Relaxed structures: amorphous Zn53Ge30W17 oxide

A learned potential made each cell by melting and quenching, and DFT then relaxed it at 0 K.

A cell of the glass, with its volume free (Ge12O62W6Zn20), relaxed in r2SCAN+rVV10:
100
Lattice="10.9139 0 0 0 10.9139 0 0 0 10.9139" pbc="T T T"
O 2.413 7.357 0.047
W 5.566 2.02 0.148
O 3.611 0.987 0.413
O 9.921 3.575 0.412
Ge 3.48 6.036 0.443
O 1.889 9.902 0.762
O 4.934 3.512 0.899
Zn 6.671 5.469 1.091
O 5.012 6.498 1.148
Zn 0.978 8.203 1.052
Zn 8.747 8.491 1.07
O 7.045 9.589 1.139
O 0.896 1.608 1.403
Zn 2.988 3.279 1.497
W 2.263 0.562 1.621
O 5.983 1.032 1.649
O 2.547 5.13 1.659
O 8.274 6.757 1.731
W 9.423 3.423 2.111
O 10.007 9.465 2.203
O 7.885 4.348 2.394
Ge 6.222 10.448 2.538
Zn 4.8 7.76 2.584
O 9.162 1.764 2.667
O 3.249 1.823 2.808
O 0.95 7.592 2.942
O 4.772 9.588 2.895
O 10.616 4.278 3.098
Zn 9.289 0.027 3.319
Zn 2.04 5.939 3.345
Ge 8.195 6.192 3.412
O 2.147 10.662 3.371
O 6.389 6.421 3.514
Ge 10.559 8.57 3.639
O 7.444 10.396 3.771
O 3.802 6.668 3.933
O 9.301 7.463 4.183
Ge 3.39 0.612 4.326
O 5.207 0.819 4.357
O 4.636 4.019 4.592
Ge 5.134 5.717 4.568
O 10.337 9.977 4.701
O 6.958 2.79 4.902
O 8.484 5.262 4.905
O 1.629 4.956 4.981
Zn 10.48 4.618 5.103
Ge 5.178 2.424 5.263
O 3.331 1.998 5.512
Zn 6.584 10.328 5.539
O 9.777 2.867 5.686
O 3.399 10.188 5.655
O 1.221 8.473 5.935
Zn 2.602 3.723 6.082
O 5.624 6.245 6.149
Zn 1.609 6.547 6.118
Zn 8.462 6.829 6.138
W 8.158 2.385 6.225
O 7.663 8.615 6.188
Zn 9.253 9.747 6.256
O 8.233 0.591 6.37
O 10.716 5.943 6.574
O 1.012 0.26 6.76
W 2.06 9.772 6.826
O 5.663 1.912 6.913
O 5.669 10.213 7.252
O 3.02 6.87 7.382
O 4.184 4.348 7.491
Ge 4.586 6.074 7.603
O 7.794 3.191 7.733
Zn 6.524 8.549 7.719
O 2.028 3.189 7.911
O 9.956 9.556 7.996
Ge 5.024 0.733 8.095
O 8.657 6.44 8.059
Ge 10.186 5.594 8.214
O 3.307 0.276 8.304
Zn 1.573 1.428 8.352
O 5.57 7.09 8.592
O 1.992 9.072 8.56
O 10.072 3.903 8.716
Ge 3.359 3.681 9.063
Zn 1.993 7.159 9.058
O 4.667 2.417 9.331
O 0.518 5.996 9.389
Zn 7.315 6.693 9.453
O 0.593 0.435 9.632
Zn 8.335 3.668 9.601
O 7.421 8.676 9.58
O 5.894 0.367 9.726
O 3.757 5.334 9.742
W 10.175 10.136 9.655
Zn 3.109 9.954 10.007
Zn 0.552 3.989 10.107
O 8.789 0.108 10.18
O 7.32 5.088 10.318
Ge 6.221 9.61 10.443
O 2.271 3.294 10.482
O 7.211 2.481 10.704
O 10.358 8.614 10.699
O 4.627 9.049 10.655

A cell of the glass, with its volume free (Ge11O63W7Zn20), relaxed in r2SCAN+rVV10:
101
Lattice="10.8629 0 0 0 10.8629 0 0 0 10.8629" pbc="T T T"
O 3.178 2.874 0.126
O 4.707 5.048 0.105
O 2.486 6.01 0.244
O 9.094 0.834 0.253
Zn 10.774 8.504 0.416
O 3.262 10.278 0.547
Ge 6.111 4.239 0.833
W 2.863 4.38 1.038
Ge 4.793 9.731 1.148
O 5.215 8.026 1.285
Zn 8.372 6.788 1.402
O 1.187 4.111 1.544
O 6.815 5.645 1.629
Zn 1.688 10.688 1.598
O 9.054 8.535 1.937
W 9.444 1.149 1.991
O 5.737 2.959 1.974
O 1.078 8.112 2.039
O 0.379 1.214 2.059
O 9.153 2.872 2.125
O 7.693 0.503 2.481
Zn 10.525 4.237 2.641
O 3.745 4.476 2.643
O 5.046 10.611 2.637
O 9.293 5.708 2.745
Zn 5.47 6.899 2.868
O 2.193 10.057 3.342
O 3.405 1.952 3.548
Ge 4.806 3.039 3.474
O 3.724 7.541 3.523
Ge 8.935 9.129 3.547
W 1.941 7.793 3.607
O 9.838 10.662 3.614
Ge 6.435 0.069 3.691
O 1.35 6.142 3.935
Ge 8.151 5.351 4.029
O 7.704 3.699 4.147
O 7.239 9.318 4.059
Zn 3.63 0.06 4.18
O 6.101 1.749 4.225
O 0.266 3.519 4.342
O 6.753 6.452 4.27
Zn 1.955 2.679 4.451
Zn 0.668 10.318 4.546
O 9.602 8.257 4.906
O 5.146 3.825 5.03
O 5.337 10.401 5.148
O 1.423 8.582 5.176
Ge 6.789 2.943 5.529
Zn 0.614 5.145 5.489
O 9.207 5.533 5.462
Zn 10.24 2.416 5.59
O 0.873 1.017 5.728
O 2.467 4.031 5.877
O 8.459 1.986 5.951
Zn 6.803 8.865 5.993
Zn 6.261 5.882 6.134
O 3.411 0.775 6.231
Ge 9.434 7.122 6.254
O 8.194 10.195 6.541
O 0.251 6.613 6.695
Ge 5.032 0.307 6.838
O 6.944 4.213 6.792
O 7.589 7.229 6.834
O 6.305 1.579 6.866
O 4.465 6.05 6.852
Ge 1.875 0.553 7.15
O 0.031 3.524 7.154
W 3.488 4.611 7.242
O 5.591 9.529 7.4
W 8.303 0.803 7.484
Zn 0.842 8.168 7.646
O 1.781 9.81 7.815
O 9.531 8.038 7.929
O 9.994 0.731 8.082
O 4.464 3.39 8.156
O 2.293 5.15 8.416
O 8.478 2.85 8.542
O 1.852 1.567 8.554
Zn 6.626 3.832 8.625
O 4.557 0.424 8.674
W 10.093 3.624 8.74
O 7.301 0.353 8.919
W 8.166 7.315 9.011
O 7.311 5.761 9.115
O 10.136 5.345 9.24
Ge 5.497 9.75 9.201
Zn 3.584 1.956 9.369
O 6.934 8.529 9.352
O 1.023 7.909 9.622
O 4.214 8.55 9.594
Zn 1.1 6.061 9.68
Zn 0.234 0.839 9.769
Zn 2.341 9.383 9.809
O 0.075 2.785 10.039
O 6.718 3.141 10.448
O 9.131 7.384 10.551
Zn 7.156 1.221 10.706
Zn 4.329 6.961 10.688
O 0.696 10.237 10.817
O 5.951 10.454 10.856

A cell of the glass, with its volume free (Ge12O62W6Zn20), relaxed in r2SCAN+rVV10:
100
Lattice="10.9443 0 0 0 10.9443 0 0 0 10.9443" pbc="T T T"
O 5.121 7 0.18
Zn 3.504 6.005 0.271
O 10.697 0.603 0.509
O 4.543 2.212 0.606
O 8.022 10.566 0.575
O 1.463 9.453 0.708
O 1.959 1.436 0.797
O 1.712 6.714 0.784
O 3.27 4.427 1.29
Zn 5.071 8.535 1.414
O 5.476 10.445 1.516
W 3.2 2.646 1.697
Ge 0.289 1.726 1.853
Zn 1.304 5.21 2.033
O 6.939 8.088 2.024
W 8.115 9.517 1.995
O 9.76 8.891 2.087
O 9.684 2.542 2.28
O 1.306 3.175 2.264
Zn 0.539 9.771 2.419
O 10.405 5.473 2.606
O 3.514 0.942 2.769
O 3.946 7.905 2.86
Ge 5.234 0.506 2.984
O 0.647 0.571 3.182
O 6.317 1.8 3.254
Ge 9.852 3.951 3.314
O 3.753 3.196 3.448
O 0.904 8.046 3.419
O 8.028 10.528 3.436
Zn 6.588 6.825 3.498
O 5.557 5.179 3.567
O 2.423 5.81 3.631
Zn 10.265 6.974 3.925
Zn 6.618 3.493 3.957
Ge 3.883 4.857 4.014
W 2.616 8.072 4.065
O 8.344 4.351 4.165
O 8.44 7.476 4.29
O 5.419 10.202 4.251
Zn 2.236 0.839 4.431
O 2.639 9.793 4.461
O 10.934 3.698 4.711
O 6.014 7.427 5.286
Zn 8.104 10.686 5.313
Zn 1.427 4.97 5.471
O 3.923 1.186 5.594
O 8.668 1.557 5.668
O 3.494 4.58 5.718
O 10.849 6.245 5.698
O 2.884 7.372 5.693
Zn 9.283 5.053 5.847
Ge 4.995 10.794 5.842
Zn 10.421 2.284 5.928
Ge 7.668 7.64 5.878
O 1.293 1.66 6.098
O 6.252 3.407 6.216
Zn 4.138 2.896 6.417
O 6.485 0.558 6.53
O 7.899 9.242 6.547
Zn 4.56 7.528 6.561
Ge 7.374 2.096 6.756
O 7.979 6.186 6.834
O 10.859 10.478 6.877
O 4.882 9.462 6.984
O 9.346 3.591 7.201
Ge 1.306 0.533 7.44
Zn 6.42 5.044 7.352
O 2.659 10.393 7.424
O 1.248 4.741 7.503
Zn 0.12 6.452 7.658
O 9.803 7.97 7.933
O 5.253 6.404 7.95
O 3.334 2.707 8.189
Ge 10.129 9.637 8.227
Zn 7.045 9.944 8.33
O 7.646 2.199 8.452
Ge 3.924 10.03 8.617
W 2.308 4.061 8.828
O 8.814 10.587 8.868
O 0.903 1.173 9.025
W 8.742 3.85 8.985
O 9.742 5.397 9.077
O 1.305 7.214 9.08
O 5.478 10.786 9.128
O 7.166 4.684 9.195
Zn 8.653 7.062 9.244
O 3.962 8.367 9.199
O 7.018 8.098 9.317
O 3.421 5.307 9.426
Ge 5.412 7.371 9.413
O 0.451 9.634 9.533
O 3.11 10.792 10.066
O 1.325 3.668 10.197
Zn 9.069 0.875 10.359
O 9.223 2.831 10.36
Ge 1.356 0.131 10.504
W 0.805 7.899 10.627
Zn 4.922 0.486 10.834
O 10.047 7.53 10.773

A cell of the glass, with its volume free (Ge11O63W7Zn20), relaxed in r2SCAN+rVV10:
101
Lattice="11.0129 0 0 0 11.0129 0 0 0 11.0129" pbc="T T T"
O 4.306 6.582 0.15
W 5.643 0.983 0.167
O 10.663 8.449 0.447
O 6.568 10.522 0.481
O 3.475 4.144 0.619
O 10.763 2.665 0.675
Zn 0.307 0.782 0.789
O 6.843 5.464 1.237
O 4.106 11.005 1.288
W 3.652 9.273 1.365
Zn 8.234 4.036 1.49
W 3.127 5.624 1.587
O 5.501 2.16 1.66
O 2.584 7.509 1.664
O 8.273 8.388 1.83
O 9.876 10.896 1.804
O 5.172 8.576 1.947
Ge 9.858 9.138 1.876
O 1.478 5.076 2.071
O 1.518 1.399 2.246
Zn 0.852 3.292 2.205
Zn 6.816 9.636 2.272
Zn 7.779 6.631 2.532
O 8.144 2.497 2.6
O 9.225 5.281 2.664
O 2.372 9.753 2.774
O 4.172 5.449 2.984
Ge 6.549 1.969 3.053
O 10.807 8.497 3.163
Zn 9.491 1.159 3.29
Zn 1.547 7.859 3.304
O 6.884 0.289 3.443
Ge 2.245 0.38 3.474
O 10.615 2.979 3.753
O 3.854 0.875 3.913
Ge 9.863 4.64 4.186
O 6.578 6.43 4.18
O 7.085 9.047 4.203
O 9.219 10.682 4.546
O 5.916 2.492 4.596
O 0.302 5.532 4.617
Zn 4.422 6.457 4.677
O 2.535 7.045 4.706
O 1.245 0.335 4.917
O 9.082 7.236 4.947
Zn 10.142 9.042 4.918
Zn 0.765 2.256 5.2
O 2.43 3.269 5.215
Ge 7.476 10.619 5.175
Ge 4.863 1.222 5.294
O 8.579 4.198 5.272
W 7.405 7.579 5.356
O 5.164 8.077 5.688
Ge 1.14 6.577 5.815
O 0.648 8.354 5.847
O 5.626 10.721 5.778
O 4.969 4.841 5.94
Zn 6.951 4.815 6.359
O 7.893 0.872 6.461
Zn 8.741 2.636 6.542
W 3.423 4.021 6.503
O 7.856 9.232 6.454
Zn 1.361 9.999 6.526
O 4.266 2.057 6.683
O 10.682 2.304 6.736
O 2.461 5.53 6.699
O 7.191 6.777 7.019
O 3.234 10.38 7.028
W 4.614 9.136 7.068
O 0.08 6.142 7.2
Zn 8.811 10.612 7.579
O 10.801 10.629 7.619
O 7.655 3.701 7.681
O 3.757 7.83 7.895
Ge 0.107 1.312 8.126
O 3.247 3.536 8.23
Zn 3.399 1.213 8.257
O 5.86 9.468 8.287
Zn 7.334 8.177 8.497
O 1.639 1.432 8.835
Ge 0.496 5.825 8.844
O 1.132 8.504 8.81
O 8.989 9.218 9.022
O 9.752 1.742 9.219
O 0.127 4.137 9.164
Zn 6.921 3.412 9.302
O 10.297 6.87 9.628
Zn 2.879 7.657 9.591
O 5.524 4.678 9.71
O 2.055 5.945 9.658
W 10.71 9.045 9.705
O 4.519 0.954 9.797
Zn 3.512 4.55 9.77
O 7.095 7.043 10.06
Ge 10.098 3.188 10.165
Zn 8.725 6.092 10.208
O 0.191 10.644 10.3
O 6.971 1.93 10.446
O 8.68 4.187 10.575
O 3.34 9.149 10.634
Ge 5.917 5.961 10.838
